Relaxed structures: amorphous Ge5Te89Se6

A learned potential made each cell by melting and quenching, and DFT then relaxed it at 0 K.

A cell of the glass, with its volume free (5 Ge, 6 Se and 89 Te atoms), relaxed in r2SCAN+rVV10:
100
Lattice="15.3645 0 0 0 15.3645 0 0 0 15.3645" pbc="T T T"
Te 11.131 11.365 0.05
Te 3.759 9.013 0.206
Te 0.727 5.312 0.408
Te 2.926 0.995 0.483
Te 13.869 11.266 0.666
Te 7.661 12.495 0.721
Ge 5.353 0.37 1.248
Te 10.114 0.221 1.265
Te 1.64 12.273 1.386
Te 3.828 5.761 1.656
Se 6.516 2.355 1.912
Te 12.584 1.274 2.033
Te 12.215 4.148 2.008
Te 12.753 7.52 2.089
Te 8.205 8.849 2.132
Te 6.654 6.17 2.169
Te 0.069 3.129 2.47
Te 9.517 4.539 2.633
Te 10.498 10.678 2.72
Te 0.047 7.327 2.772
Te 14.973 13.607 2.828
Te 2.572 2.121 3.055
Te 6.272 10.578 3.052
Se 5.539 14.571 3.35
Te 2.783 10.684 3.454
Te 9.83 13.639 3.784
Ge 6.755 1.183 3.988
Te 3 6.779 4.125
Te 0.313 9.738 4.509
Te 9.341 0.957 4.563
Te 1.246 15.046 4.615
Te 6.797 6.226 5.019
Te 9.442 4.833 5.407
Te 5.999 9.32 5.639
Se 11.9 3.464 5.68
Te 2.927 4.579 5.813
Te 9.769 9.691 5.84
Te 12.41 8.885 6.012
Te 5.86 2.422 6.101
Te 0.422 3.414 6.293
Te 0.562 12.754 6.259
Te 12.748 0.172 6.364
Te 4.809 11.766 6.491
Te 9.626 12.504 6.527
Te 1.521 8.476 6.619
Te 13.087 12.818 6.677
Te 3.138 0.183 7.326
Te 6.457 0.04 7.516
Te 9.28 0.3 7.604
Te 14.565 5.724 7.551
Ge 12.309 4.421 7.787
Te 7.299 6.675 8.212
Te 4.942 8.136 8.277
Te 6.778 12.224 8.355
Se 10.818 6.157 8.581
Te 13.936 1.042 8.731
Te 2.362 2.535 8.675
Te 12.657 7.99 8.669
Te 1.566 13.698 8.683
Te 15.357 10.132 8.914
Te 2.13 5.655 9.442
Te 8.792 9.081 9.469
Te 6.073 4.195 9.56
Te 11.922 2.642 9.656
Te 11.024 11.025 9.708
Te 2.37 9.472 10.381
Te 9.042 14.945 10.453
Te 11.454 13.738 10.824
Te 4.956 14.799 10.76
Te 4.27 2.183 10.897
Ge 4.349 5.72 10.854
Te 5.479 11.733 10.898
Te 14.177 11.556 11.13
Te 5.261 8.134 11.248
Te 0.866 6.965 11.625
Te 9.126 4.238 11.731
Te 14.222 4.887 11.833
Te 11.921 9.716 12.023
Te 0.363 2.179 12.061
Te 9.265 8.1 12.116
Te 7.933 12.225 12.095
Se 1.135 14.904 12.139
Te 7.578 2.229 12.845
Te 1.223 11.212 12.75
Te 11.789 1.33 12.95
Te 3.504 14.51 13.135
Te 3.635 4.702 13.187
Te 10.618 4.251 14.148
Te 7.868 10.289 14.146
Te 5.699 7.69 14.195
Se 3.625 11.186 14.23
Te 6.101 4.07 14.313
Te 15.048 13.215 14.273
Te 11.043 14.303 14.268
Te 14.177 1.806 14.38
Ge 13.605 4.818 14.461
Te 0.477 7.994 14.533
Te 13.01 7.718 14.576
Te 6.498 14.496 14.564
Te 9.956 6.855 14.953

A cell of the glass, with its volume free (5 Ge, 6 Se and 89 Te atoms), relaxed in r2SCAN+rVV10:
100
Lattice="15.3513 0 0 0 15.3513 0 0 0 15.3513" pbc="T T T"
Se 5.362 3.957 0.228
Te 6.786 7.033 0.351
Te 4.344 13.344 0.521
Te 11.613 1.474 0.675
Te 7.588 0.7 1.239
Te 14.283 1.752 1.168
Te 10.981 7.119 1.581
Te 14.699 8.13 1.715
Te 12.312 11.266 1.667
Te 6.697 12.903 1.897
Te 3.005 15.275 2.024
Te 15.144 10.938 2.075
Ge 4.641 4.027 2.538
Te 10.818 14.824 2.514
Te 6.423 10.091 2.643
Te 8.658 3.901 2.657
Te 0.447 4.756 2.695
Te 3.033 10.187 2.711
Te 1.904 7.405 2.956
Te 9.083 9.865 3.366
Te 2.432 2.977 3.552
Te 4.736 6.472 3.634
Te 12.713 7.853 3.757
Te 6.468 2.677 3.853
Te 1.524 13.664 3.906
Te 8.502 6.302 4.095
Te 11.788 3.573 4.217
Te 0.108 0.74 4.817
Te 11.035 1.021 4.882
Te 14.323 3.858 5.442
Te 6.095 9.55 5.66
Te 11.613 11.752 5.732
Te 4.098 13.435 5.749
Te 4.379 1.042 5.792
Te 8.672 11.037 5.869
Se 10.693 7.934 6.102
Te 3.138 10.632 6.138
Te 4.698 5.234 6.182
Te 14.671 8.922 6.205
Te 8.167 14.745 6.266
Te 0.455 11.654 6.561
Te 7.735 5.522 6.717
Te 13.655 15.209 6.744
Te 7.846 2.136 6.949
Ge 12.242 9.492 6.986
Te 10.679 5.3 7.2
Te 2.407 1.448 7.673
Te 6.457 13.156 7.789
Te 1.912 13.91 8.004
Te 10.381 2.445 8.086
Te 3.716 7.103 8.158
Te 11.06 13.415 8.184
Te 13.831 3.321 8.276
Te 1.559 5.261 8.474
Te 6.136 9.4 8.565
Te 4.898 2.788 9.056
Te 13.853 5.979 9.064
Se 8.382 8.259 9.221
Te 15.001 15.08 9.251
Te 13.235 12.193 9.44
Te 12.023 9.669 9.594
Te 11.051 6.092 9.811
Te 7.213 4.4 9.947
Te 4.754 14.581 9.919
Te 0.291 9.406 10.123
Te 3.908 11.493 10.346
Te 8.682 1.053 10.47
Te 2.931 8.745 10.695
Te 10.569 14.445 10.95
Te 1.531 4.846 11.383
Ge 8.517 8.944 11.495
Te 12.448 2.958 11.6
Te 2.619 0.353 11.748
Te 3.742 2.95 11.673
Te 5.763 6.013 11.68
Se 9.979 10.799 11.875
Te 6.601 15.194 12.044
Te 6.341 12.03 12.153
Te 12.914 0.371 12.323
Ge 0.442 10.646 12.45
Te 14.553 6.962 12.521
Te 2.338 12.49 12.55
Se 6.438 9.423 12.555
Se 9.626 7.263 12.772
Te 13.735 12.067 13.264
Ge 7.704 6.008 13.451
Te 8.622 3.6 13.856
Te 11.365 4.102 13.921
Te 8.945 0.227 14.124
Te 1.031 8.619 14.051
Te 8.604 11.408 14.052
Te 0.179 0.902 14.154
Te 1.584 4.079 14.375
Te 14.481 5.293 14.756
Te 4.15 7.259 14.902
Te 10.485 13.317 14.887
Te 0.066 13.419 14.997
Te 11.72 9.298 15.232
Te 3.68 9.986 15.241
Te 5.158 1.404 15.33

A cell of the glass, with its volume free (5 Ge, 6 Se and 89 Te atoms), relaxed in r2SCAN+rVV10:
100
Lattice="15.4047 0 0 0 15.4047 0 0 0 15.4047" pbc="T T T"
Te 8.027 8.074 0.011
Te 3.91 4.057 0.071
Ge 13.247 0.451 0.447
Te 5.13 14.034 0.534
Te 13.593 3.049 0.735
Te 1.911 8.459 0.683
Te 6.901 11.883 0.656
Te 5.468 6.923 0.85
Te 0.121 14.632 0.783
Ge 6.915 2.166 0.925
Te 9.348 13.155 1.158
Te 9.443 6.101 1.492
Te 13.252 8.39 1.541
Te 1.273 5.628 1.693
Ge 10.275 1.654 1.806
Te 4.075 9.824 1.942
Te 0.024 10.727 1.886
Te 0.486 2.815 2.309
Se 11.801 15.264 2.271
Te 4.833 2.737 2.368
Se 8.172 0.867 2.534
Te 2.56 12.124 2.481
Te 10.038 10.458 2.556
Te 11.121 3.756 3.178
Te 14.617 6.722 3.261
Te 13.937 12.6 3.359
Te 10.724 7.88 3.741
Te 6.513 8.763 4.062
Te 8.813 4.038 4.683
Te 4.357 6.081 4.662
Te 4.479 14.317 4.676
Te 1.854 15.201 4.822
Te 2.464 4.003 4.871
Te 10.099 11.716 5.008
Te 13.994 1.302 5.134
Te 5.793 1.342 5.242
Te 13.477 10.678 5.349
Te 9.931 0.253 5.447
Te 7.602 12.803 5.362
Te 0.502 9.522 5.51
Te 8.653 7.811 5.678
Te 5.747 10.729 5.81
Te 12.387 14.803 6.383
Ge 3.8 2.49 6.544
Te 6.284 5.218 6.584
Te 13.476 7.012 6.741
Te 9.374 2.558 6.973
Te 14.791 2.775 7.322
Te 3.594 8.416 7.259
Te 2.17 0.648 7.439
Te 1.795 11.308 7.354
Te 12.558 4.478 7.605
Te 15.301 13.277 7.584
Te 10.764 8.963 8.027
Te 1.953 6.467 8.383
Te 9.972 13.148 8.417
Te 4.626 4.027 8.486
Te 9.033 5.351 8.736
Te 8.651 10.629 8.819
Te 14.993 7.816 9.001
Te 6.77 7.877 9.225
Te 13.807 11.559 9.324
Se 5.643 15.297 9.408
Te 5.457 12.68 9.462
Te 4.461 9.444 9.797
Te 8.091 0.394 10.114
Se 10.861 2.082 10.25
Te 12.006 13.362 10.323
Te 1.974 2.393 10.394
Te 13.263 5.202 10.422
Te 11.925 8.859 10.596
Te 1.871 13.834 10.731
Ge 9.434 3.96 10.918
Te 1.364 10.881 11.444
Te 7.29 2.607 11.645
Te 12.995 2.657 11.58
Te 1.93 4.854 11.654
Te 9.686 10.207 11.71
Te 7.647 7.553 11.851
Te 1.175 8.046 11.891
Te 6.859 12.322 11.892
Te 14.861 14.578 12.156
Te 3.853 1.533 12.279
Te 5.644 5.652 12.256
Se 10.153 5.186 12.75
Te 5.547 9.985 12.826
Te 3.489 13.98 12.97
Te 13.291 5.902 13.385
Te 0.09 4.005 13.635
Te 3.032 11.189 13.684
Te 11.986 15.318 13.67
Te 3.977 7.305 13.865
Te 14.81 8.184 14.098
Te 15.078 12.745 14.221
Te 6.487 0.464 14.301
Te 10.709 9.498 14.355
Te 10.971 12.434 14.438
Te 2.332 1.878 14.659
Se 10.197 2.181 14.844
Te 8.342 4.055 14.949

A cell of the glass, with its volume free (5 Ge, 6 Se and 89 Te atoms), relaxed in r2SCAN+rVV10:
100
Lattice="15.2953 0 0 0 15.2953 0 0 0 15.2953" pbc="T T T"
Te 11.837 0.977 0.143
Te 2.594 6.695 0.169
Te 7.339 9.159 0.289
Te 4.581 9.789 0.43
Te 8.754 5.927 0.512
Te 0.349 9.007 1.005
Te 0.36 0.973 1.134
Te 1.837 11.487 1.064
Te 9.682 3.618 1.622
Te 6.25 6.223 1.711
Ge 4.097 0.758 1.906
Te 12.823 6.587 1.895
Te 9.303 11.997 1.921
Te 4.698 13.482 1.905
Te 8.441 14.668 2.298
Te 13.218 0.79 2.56
Te 6.305 2.108 2.559
Te 12.248 9.614 2.623
Te 12.717 12.504 2.639
Te 5.006 10 3.217
Te 9.418 8.519 3.294
Te 11.708 4.584 3.397
Te 0.501 5.281 3.522
Te 2.123 0.963 3.617
Te 15.237 12.48 3.878
Te 2.887 4.025 4.224
Te 2.945 8.564 4.311
Te 8.458 11.021 4.429
Te 7.105 7.417 4.645
Te 4.97 14.013 4.631
Te 10.036 1.917 4.953
Te 7.804 13.955 5.142
Te 5.67 2.628 5.281
Te 4.204 6.375 5.438
Te 11.157 14.634 5.416
Te 7.731 4.736 5.609
Te 14.357 1.61 5.664
Te 14.366 4.343 5.734
Te 12.613 7.685 5.966
Se 11.898 11.52 6.073
Ge 14.264 11.759 6.187
Te 10.384 5.882 6.412
Te 15.188 9.243 6.405
Te 5.234 11.406 6.832
Te 2.4 11.843 6.853
Te 1.823 1.393 7.197
Te 5.876 0.234 7.534
Ge 11.589 9.602 7.462
Te 9.343 2.343 7.572
Te 9.017 9.476 7.722
Se 14.534 13.445 7.921
Te 1.824 5.851 8
Ge 1.598 14.01 8.021
Te 11.581 14.778 8.18
Te 5.479 9.025 8.305
Te 9.103 13.397 8.498
Te 11.488 3.838 8.668
Te 9.432 6.988 8.819
Te 4.159 1.868 8.948
Ge 14.762 8.775 8.981
Te 15.216 1.872 9.327
Te 6.045 13.216 9.309
Te 14.734 6.193 9.36
Se 12.711 9.839 9.559
Te 3.7 6.457 10.069
Te 6.473 3.847 10.279
Te 1.35 10.007 10.264
Se 8.08 1.833 10.481
Te 2.369 13.932 10.502
Te 9.909 11.938 10.731
Te 6.554 9.731 10.804
Te 12.273 2.302 10.909
Te 1.347 1.077 11.525
Te 11.502 14.158 11.459
Te 7.059 14.876 11.498
Te 3.295 4.155 11.58
Te 12.138 6.805 11.879
Te 7.983 5.662 11.996
Te 13.937 13.057 11.983
Te 1.541 8.178 12.305
Te 9.951 8.396 12.387
Te 0.594 4.346 12.473
Te 5.823 7.317 12.545
Te 4.107 10.931 12.474
Te 10.281 3.243 12.63
Te 4.78 0.686 13.296
Se 7.866 10.807 13.586
Te 6.092 12.715 13.601
Te 1.863 12.28 13.733
Te 14.522 8.757 13.818
Te 14.045 1.575 13.953
Te 11.794 5.129 14.051
Te 11.023 11.861 14.348
Te 7.004 1.781 14.591
Te 4.968 5.197 14.631
Te 8.605 14.772 14.643
Te 13.594 12.723 14.806
Te 11.183 9.157 15.091
Se 3.144 1.694 15.211
Te 0.777 4.61 15.25

A cell of the glass, with its volume free (5 Ge, 6 Se and 89 Te atoms), relaxed in r2SCAN+rVV10:
100
Lattice="15.314 0 0 0 15.314 0 0 0 15.314" pbc="T T T"
Te 3.536 2.308 0.041
Te 4.547 6.708 0.378
Te 12.039 1.461 0.669
Te 8.861 4.392 0.741
Ge 0.353 9.449 1.065
Te 8.466 12.839 1.137
Te 1.879 5.943 1.155
Te 1.043 2.029 1.822
Te 10.477 6.436 1.813
Te 5.099 0.595 1.866
Se 13.52 9.721 2.016
Se 3.411 13.994 2.203
Te 12.859 5.216 2.425
Te 5.684 11.526 2.409
Te 13.408 13.554 2.37
Ge 0.995 14.706 2.443
Te 1.928 8.784 3.048
Te 8.013 3.167 3.113
Te 5.192 6.544 3.088
Te 9.82 10.587 3.077
Te 9.467 14.811 3.144
Te 5.231 3.659 3.193
Te 6.949 9.268 3.336
Ge 14.339 11.402 3.519
Ge 11.152 12.915 3.727
Te 1.747 3.611 4.003
Te 1.583 11.412 4.019
Te 11.58 3.369 4.214
Te 13.658 1.261 4.513
Te 8.762 6.594 4.606
Te 5.339 13.227 4.737
Te 14.682 7.494 4.942
Te 10.73 8.635 5.017
Te 0.735 14.689 5.068
Te 2.889 1.46 5.702
Te 13.116 10.785 5.77
Te 7.836 12.71 5.807
Te 10.629 0.869 5.943
Se 11.845 13.039 6.021
Te 5.076 3.382 6.225
Te 4.517 9.955 6.362
Te 2.894 5.846 6.473
Te 12.761 5.987 6.456
Te 14.47 2.816 6.782
Te 1.098 7.974 7.024
Te 7.974 0.783 7.054
Te 7.42 6.748 7.069
Ge 4.921 7.42 7.079
Te 7.55 10.302 7.376
Te 3.976 14.33 7.366
Te 8.38 3.395 7.967
Te 10.355 10.096 7.96
Te 0.515 0.925 8.283
Te 11.893 2.079 8.389
Te 1.364 12.13 8.462
Te 9.387 13.927 8.941
Te 4.278 3.182 9.044
Te 12.999 7.223 8.953
Te 3.351 10.085 8.971
Te 14.544 10.395 8.995
Te 5.443 0.215 9.384
Se 4.846 7.432 9.428
Te 10.283 7.262 9.583
Te 13.585 15.177 9.644
Te 0.867 4.346 9.822
Te 6.769 3.653 10.182
Te 10.858 11.707 10.268
Te 6.686 13.137 10.402
Te 10.082 0.784 10.458
Te 13.479 4.159 10.603
Te 7.132 8.978 10.742
Te 0.973 6.902 10.932
Te 10.038 4.778 10.993
Te 0.228 13.658 11.18
Te 4.167 12.805 11.693
Te 15.168 10.037 11.75
Te 1.626 1.762 12.165
Te 13.439 1.89 12.276
Te 3.677 9.688 12.307
Te 8.683 10.82 12.323
Te 3.425 6.81 12.447
Te 6.626 0.556 12.62
Te 6.707 6.907 12.664
Te 10.628 14.081 12.964
Te 12.884 9.414 13.104
Te 10.179 6.17 13.38
Te 14.208 14.29 13.589
Se 1.721 3.772 13.662
Te 12.887 6.607 13.772
Te 6.024 2.941 13.947
Te 5.122 13.956 14.059
Te 1.436 15.221 14.302
Te 9.868 1.082 14.371
Te 13.587 3.385 14.647
Te 6.877 10.635 14.567
Te 0.568 7.547 14.66
Te 3.363 10.699 14.921
Te 7.462 7.985 15.179
Se 0.948 11.454 15.225
Te 10.88 12.342 15.157

A cell of the glass, with its volume free (5 Ge, 6 Se and 89 Te atoms), relaxed in r2SCAN+rVV10:
100
Lattice="15.3327 0 0 0 15.3327 0 0 0 15.3327" pbc="T T T"
Te 12.746 5.72 0.126
Te 13.725 1.929 0.519
Te 9.088 3.672 0.604
Te 10.372 14.485 0.568
Te 11.002 7.83 0.924
Te 15.194 9.53 1.001
Te 0.2 6.19 1.22
Te 5.291 1.315 1.292
Te 3.756 9.146 1.321
Te 7.091 11.5 1.314
Te 14.546 12.287 1.321
Te 11.995 3.65 1.895
Te 3.121 6.537 1.856
Te 12.361 0.133 2.206
Te 7.74 7.614 2.334
Te 10.202 10.773 2.263
Te 1.879 12.441 2.268
Te 1.602 15.183 2.365
Te 2.359 3.075 2.564
Te 7.563 13.756 2.89
Ge 8.458 4.131 3.14
Te 6.018 5.179 3.396
Te 12.4 9.338 3.386
Te 4.894 14.363 3.375
Te 0.171 4.516 3.621
Te 10.293 5.832 4.015
Te 8.541 1.68 4.137
Te 7.846 9.704 4.15
Te 4.364 3.013 4.532
Te 15.252 15.28 4.608
Te 2.702 6.699 4.897
Te 0.671 8.849 5.104
Te 11.259 13.961 5.092
Te 13.784 11.024 5.229
Te 4.89 8.455 5.304
Se 12.537 2.353 5.442
Te 3.527 10.847 5.418
Te 13.918 6.926 5.537
Ge 10.589 1.074 5.77
Te 8.96 12.789 6.048
Te 11.363 4.553 6.295
Te 1.324 13.666 6.329
Te 5.549 14.422 6.353
Te 0.899 3.312 6.465
Te 9.218 8.279 6.553
Te 6.795 2.199 6.682
Te 7.128 5.021 6.968
Te 3.12 0.231 7.44
Te 15.248 5.654 7.606
Te 12.549 10.315 7.612
Te 14.068 14.989 7.911
Te 9.474 1.273 8.123
Te 3.584 11.285 8.206
Te 7.908 9.881 8.442
Te 4.265 4.784 8.575
Te 10.538 6.716 8.59
Te 10.058 12.366 8.642
Te 5.812 7.954 8.689
Te 0.445 1.734 8.799
Se 6.066 14.512 9.142
Te 5.248 2.204 9.177
Te 14.487 11.64 9.184
Te 2.803 8.917 9.288
Te 11.937 0.715 9.517
Te 8.486 5.038 9.475
Te 12.48 3.501 10.01
Ge 8.037 13.518 9.969
Te 1.948 4.342 10.176
Te 0.066 9.267 10.228
Se 6.923 11.586 11.025
Te 1.243 13.623 10.967
Te 6.363 6.976 11.287
Ge 9.112 8.158 11.292
Te 3.921 12.916 11.516
Te 11.814 9.171 11.577
Te 12.527 6.256 11.666
Se 10.68 11.799 11.736
Te 8.962 2.217 11.939
Te 2.755 2.405 12.006
Te 9.274 14.768 11.99
Se 14.564 0.928 12.263
Te 6.374 2.868 12.487
Te 9.905 5.781 12.451
Te 4.619 8.814 12.628
Te 13.215 14.035 12.65
Te 12.929 2.797 12.753
Ge 8.565 11.33 12.757
Te 0.731 6.903 13.151
Te 0.595 9.714 13.381
Se 8.674 9.157 13.631
Te 0.323 13.085 13.637
Te 3.35 6.103 13.795
Te 3.673 12.694 14.221
Te 1.832 3.674 14.274
Te 12.886 9.077 14.426
Te 7.701 13.181 14.418
Te 3.505 0.145 14.841
Te 6.199 3.849 15.176
Te 6.119 8.615 15.154
Te 11.568 11.988 15.302
